Relaxed structures from a DFT study of CCHC adsorbed on Rh(111) precovered with 4.0 N per nm²

They can include metastable forms and reference structures, such as a clean host or a free molecule. Learned potentials proposed many of the starting structures, and made any amorphous part.

A slab (C3HN4Rh64), relaxed in rev-vdW-DF2 with the first 32 atoms held:
72
Lattice="10.7803 0 0 -5.3901 9.336 0 0 0 22.5" pbc="T T F"
Rh 0 1.556 6
Rh 2.695 1.556 6
Rh 5.39 1.556 6
Rh 8.085 1.556 6
Rh -1.347 3.89 6
Rh 1.347 3.89 6
Rh 4.043 3.89 6
Rh 6.738 3.89 6
Rh -2.695 6.224 6
Rh 0 6.224 6
Rh 2.695 6.224 6
Rh 5.39 6.224 6
Rh -4.043 8.558 6
Rh -1.348 8.558 6
Rh 1.348 8.558 6
Rh 4.043 8.558 6
Rh 1.347 0.778 8.2
Rh 4.043 0.778 8.2
Rh 6.738 0.778 8.2
Rh 9.433 0.778 8.2
Rh 0 3.112 8.2
Rh 2.695 3.112 8.2
Rh 5.39 3.112 8.2
Rh 8.085 3.112 8.2
Rh -1.347 5.446 8.2
Rh 1.347 5.446 8.2
Rh 4.043 5.446 8.2
Rh 6.738 5.446 8.2
Rh -2.695 7.78 8.2
Rh 0 7.78 8.2
Rh 2.695 7.78 8.2
Rh 5.39 7.78 8.2
Rh 5.387 0 10.325
Rh 1.343 2.315 10.341
Rh -0.012 4.679 10.347
Rh 5.39 9.331 10.339
Rh 2.684 0.002 10.372
Rh 8.093 0.01 10.388
Rh -1.347 2.341 10.389
Rh 4.042 2.331 10.39
Rh 6.736 2.333 10.373
Rh -2.693 4.677 10.401
Rh 2.71 4.674 10.364
Rh 5.382 4.655 10.352
Rh -1.346 7.021 10.35
Rh 1.35 7.007 10.354
Rh 4.059 6.99 10.367
Rh 6.73 6.993 10.375
Rh 8.069 1.589 12.535
Rh 1.376 3.973 12.526
Rh 2.648 6.281 12.538
Rh 2.694 1.572 12.599
Rh 5.424 1.557 12.613
Rh 6.767 3.838 12.64
Rh -2.65 6.235 12.642
Rh 0.001 6.221 12.63
Rh 5.407 6.199 12.607
Rh -4.007 8.509 12.608
Rh 1.374 8.52 12.616
Rh 3.998 8.497 12.614
Rh -1.389 8.591 12.613
Rh -0.022 1.534 12.704
Rh -1.344 3.875 12.885
Rh 4.009 3.861 12.867
N 5.402 0.001 13.668
N 5.499 4.702 13.741
N 5.379 9.202 13.682
N -1.319 5.616 13.839
C 0.175 3.03 13.922
C 2.533 2.981 13.925
C 1.358 3.437 14.633
H 1.369 4.147 15.466

A slab (C3HN4Rh64), relaxed in rev-vdW-DF2 with the first 32 atoms held:
72
Lattice="10.7803 0 0 -5.3901 9.336 0 0 0 22.5" pbc="T T F"
Rh 0 1.556 6
Rh 2.695 1.556 6
Rh 5.39 1.556 6
Rh 8.085 1.556 6
Rh -1.347 3.89 6
Rh 1.347 3.89 6
Rh 4.043 3.89 6
Rh 6.738 3.89 6
Rh -2.695 6.224 6
Rh 0 6.224 6
Rh 2.695 6.224 6
Rh 5.39 6.224 6
Rh -4.043 8.558 6
Rh -1.348 8.558 6
Rh 1.348 8.558 6
Rh 4.043 8.558 6
Rh 1.347 0.778 8.2
Rh 4.043 0.778 8.2
Rh 6.738 0.778 8.2
Rh 9.433 0.778 8.2
Rh 0 3.112 8.2
Rh 2.695 3.112 8.2
Rh 5.39 3.112 8.2
Rh 8.085 3.112 8.2
Rh -1.347 5.446 8.2
Rh 1.347 5.446 8.2
Rh 4.043 5.446 8.2
Rh 6.738 5.446 8.2
Rh -2.695 7.78 8.2
Rh 0 7.78 8.2
Rh 2.695 7.78 8.2
Rh 5.39 7.78 8.2
Rh 1.336 2.32 10.342
Rh 4.045 7.016 10.328
Rh -2.704 9.331 10.331
Rh 2.704 9.334 10.34
Rh 5.38 0.012 10.374
Rh 4.033 2.331 10.368
Rh 6.743 2.341 10.373
Rh 9.434 2.326 10.392
Rh -0.022 4.676 10.365
Rh 2.713 4.677 10.358
Rh 5.378 4.676 10.403
Rh 8.09 4.655 10.354
Rh -1.359 6.988 10.368
Rh 1.359 7.016 10.355
Rh 6.736 6.996 10.39
Rh -5.384 9.327 10.405
Rh 5.397 1.583 12.523
Rh 1.339 4.002 12.52
Rh 0.026 6.293 12.54
Rh -0.012 1.579 12.612
Rh 8.051 1.598 12.614
Rh -2.69 6.196 12.615
Rh 2.667 6.231 12.593
Rh 5.384 6.212 12.598
Rh -4.046 8.542 12.604
Rh -1.319 8.512 12.617
Rh 1.28 8.566 12.615
Rh 2.708 1.54 12.711
Rh 4.02 3.835 12.716
Rh 6.654 3.861 12.651
Rh 4.044 8.59 12.734
Rh -1.312 3.871 12.898
N 7.931 0.098 13.71
N 7.951 4.697 13.745
N 4.031 6.887 13.707
N -2.689 9.224 13.713
C 0.195 2.998 13.925
C 2.577 3.086 13.903
C 1.377 3.471 14.614
H 1.358 4.189 15.44

A slab (C3HN4Rh64), relaxed in rev-vdW-DF2 with the first 32 atoms held:
72
Lattice="10.7803 0 0 -5.3901 9.336 0 0 0 22.5" pbc="T T F"
Rh 0 1.556 6
Rh 2.695 1.556 6
Rh 5.39 1.556 6
Rh 8.085 1.556 6
Rh -1.347 3.89 6
Rh 1.347 3.89 6
Rh 4.043 3.89 6
Rh 6.738 3.89 6
Rh -2.695 6.224 6
Rh 0 6.224 6
Rh 2.695 6.224 6
Rh 5.39 6.224 6
Rh -4.043 8.558 6
Rh -1.348 8.558 6
Rh 1.348 8.558 6
Rh 4.043 8.558 6
Rh 1.347 0.778 8.2
Rh 4.043 0.778 8.2
Rh 6.738 0.778 8.2
Rh 9.433 0.778 8.2
Rh 0 3.112 8.2
Rh 2.695 3.112 8.2
Rh 5.39 3.112 8.2
Rh 8.085 3.112 8.2
Rh -1.347 5.446 8.2
Rh 1.347 5.446 8.2
Rh 4.043 5.446 8.2
Rh 6.738 5.446 8.2
Rh -2.695 7.78 8.2
Rh 0 7.78 8.2
Rh 2.695 7.78 8.2
Rh 5.39 7.78 8.2
Rh 2.711 0.009 10.348
Rh 10.76 -0.001 10.343
Rh 6.742 2.322 10.341
Rh 0.001 4.674 10.326
Rh 4.038 7.019 10.345
Rh 6.731 6.992 10.349
Rh 1.333 2.32 10.386
Rh 4.067 2.32 10.368
Rh 9.425 2.339 10.36
Rh -2.685 4.668 10.367
Rh 2.693 4.673 10.373
Rh 5.369 4.652 10.375
Rh -1.347 7.016 10.41
Rh 1.347 7.001 10.385
Rh 0.005 9.334 10.356
Rh 2.691 9.334 10.416
Rh 4.005 3.854 12.539
Rh -2.744 6.208 12.531
Rh -4.058 8.482 12.502
Rh -0.011 1.568 12.589
Rh 2.68 1.605 12.616
Rh 8.116 1.583 12.61
Rh -1.352 3.885 12.607
Rh 1.394 3.874 12.619
Rh 6.749 3.957 12.608
Rh -0.003 6.243 12.621
Rh 2.694 6.219 12.621
Rh 5.402 6.173 12.626
Rh 1.328 8.521 12.628
Rh 5.404 1.558 12.74
Rh -1.41 8.551 12.802
Rh 4.033 8.568 12.824
N 6.844 2.446 13.708
N 0.011 4.66 13.659
N 4.045 6.832 13.764
N 0.078 9.24 13.801
C 0.12 0.145 13.88
C 2.474 0.142 13.872
C -4.092 9.059 14.598
H -4.095 8.355 15.436

A slab (C3HN4Rh64), relaxed in rev-vdW-DF2 with the first 32 atoms held:
72
Lattice="10.7803 0 0 -5.3901 9.336 0 0 0 22.5" pbc="T T F"
Rh 0 1.556 6
Rh 2.695 1.556 6
Rh 5.39 1.556 6
Rh 8.085 1.556 6
Rh -1.347 3.89 6
Rh 1.347 3.89 6
Rh 4.043 3.89 6
Rh 6.738 3.89 6
Rh -2.695 6.224 6
Rh 0 6.224 6
Rh 2.695 6.224 6
Rh 5.39 6.224 6
Rh -4.043 8.558 6
Rh -1.348 8.558 6
Rh 1.348 8.558 6
Rh 4.043 8.558 6
Rh 1.347 0.778 8.2
Rh 4.043 0.778 8.2
Rh 6.738 0.778 8.2
Rh 9.433 0.778 8.2
Rh 0 3.112 8.2
Rh 2.695 3.112 8.2
Rh 5.39 3.112 8.2
Rh 8.085 3.112 8.2
Rh -1.347 5.446 8.2
Rh 1.347 5.446 8.2
Rh 4.043 5.446 8.2
Rh 6.738 5.446 8.2
Rh -2.695 7.78 8.2
Rh 0 7.78 8.2
Rh 2.695 7.78 8.2
Rh 5.39 7.78 8.2
Rh -1.342 2.34 10.344
Rh 4.035 2.327 10.336
Rh -0.008 4.661 10.335
Rh -4.026 7.016 10.34
Rh 4.025 7.01 10.332
Rh -0.004 9.335 10.337
Rh 2.725 0.011 10.371
Rh 8.075 0.009 10.36
Rh 1.339 2.346 10.385
Rh 6.738 2.332 10.393
Rh 5.394 4.636 10.355
Rh -2.684 4.678 10.407
Rh 2.686 4.685 10.398
Rh -1.346 6.99 10.395
Rh 1.347 6.994 10.396
Rh 5.386 9.326 10.393
Rh 6.736 3.875 12.515
Rh 5.398 6.127 12.496
Rh 0.01 1.517 12.634
Rh 8.06 1.528 12.602
Rh 2.625 1.572 12.637
Rh 1.357 3.934 12.611
Rh 4.019 3.902 12.605
Rh 0.001 6.259 12.612
Rh -1.364 8.518 12.618
Rh 1.375 8.539 12.611
Rh -4.036 8.609 12.611
Rh 4.05 8.562 12.598
Rh 5.387 1.556 12.73
Rh -1.376 3.911 12.75
Rh -2.756 6.26 12.711
Rh 2.748 6.257 12.718
N 9.403 2.211 13.711
N 3.921 2.41 13.727
N 0.089 4.762 13.727
N 0.003 9.197 13.712
C 4.194 7.091 13.864
C 6.591 7.118 13.869
C 5.396 6.697 14.578
H 5.4 5.989 15.414

A slab (N4Rh64), relaxed in rev-vdW-DF2 with the first 32 atoms held:
68
Lattice="10.7803 0 0 -5.3901 9.336 0 0 0 22.5" pbc="T T F"
Rh 0 1.556 6
Rh 2.695 1.556 6
Rh 5.39 1.556 6
Rh 8.085 1.556 6
Rh -1.347 3.89 6
Rh 1.347 3.89 6
Rh 4.043 3.89 6
Rh 6.738 3.89 6
Rh -2.695 6.224 6
Rh 0 6.224 6
Rh 2.695 6.224 6
Rh 5.39 6.224 6
Rh -4.043 8.558 6
Rh -1.348 8.558 6
Rh 1.348 8.558 6
Rh 4.043 8.558 6
Rh 1.347 0.778 8.2
Rh 4.043 0.778 8.2
Rh 6.738 0.778 8.2
Rh 9.433 0.778 8.2
Rh 0 3.112 8.2
Rh 2.695 3.112 8.2
Rh 5.39 3.112 8.2
Rh 8.085 3.112 8.2
Rh -1.347 5.446 8.2
Rh 1.347 5.446 8.2
Rh 4.043 5.446 8.2
Rh 6.738 5.446 8.2
Rh -2.695 7.78 8.2
Rh 0 7.78 8.2
Rh 2.695 7.78 8.2
Rh 5.39 7.78 8.2
Rh 5.39 4.672 10.325
Rh -0.002 9.333 10.329
Rh 5.385 9.331 10.338
Rh 2.69 0.006 10.382
Rh 8.086 0.007 10.39
Rh 1.343 2.324 10.36
Rh 4.054 2.333 10.369
Rh 6.735 2.328 10.366
Rh 9.428 2.335 10.368
Rh -0.005 4.669 10.354
Rh 2.7 4.683 10.366
Rh 8.072 4.677 10.366
Rh -1.343 7.01 10.362
Rh 1.342 7.009 10.364
Rh 4.056 7.002 10.383
Rh 6.733 6.995 10.385
Rh 2.677 1.602 12.517
Rh 8.09 1.617 12.528
Rh 1.381 3.865 12.53
Rh 2.632 6.246 12.539
Rh -0.004 1.628 12.61
Rh 5.396 1.569 12.598
Rh 3.974 3.864 12.613
Rh 6.739 3.851 12.606
Rh 5.398 6.226 12.609
Rh -4.012 8.528 12.623
Rh 1.37 8.514 12.617
Rh 3.999 8.527 12.618
Rh -1.388 8.569 12.608
Rh -1.37 3.873 12.673
Rh 0.022 6.173 12.653
Rh -2.663 6.255 12.658
N -0.014 0.029 13.621
N 5.386 0.003 13.643
N 5.361 4.639 13.64
N -1.335 5.442 13.766
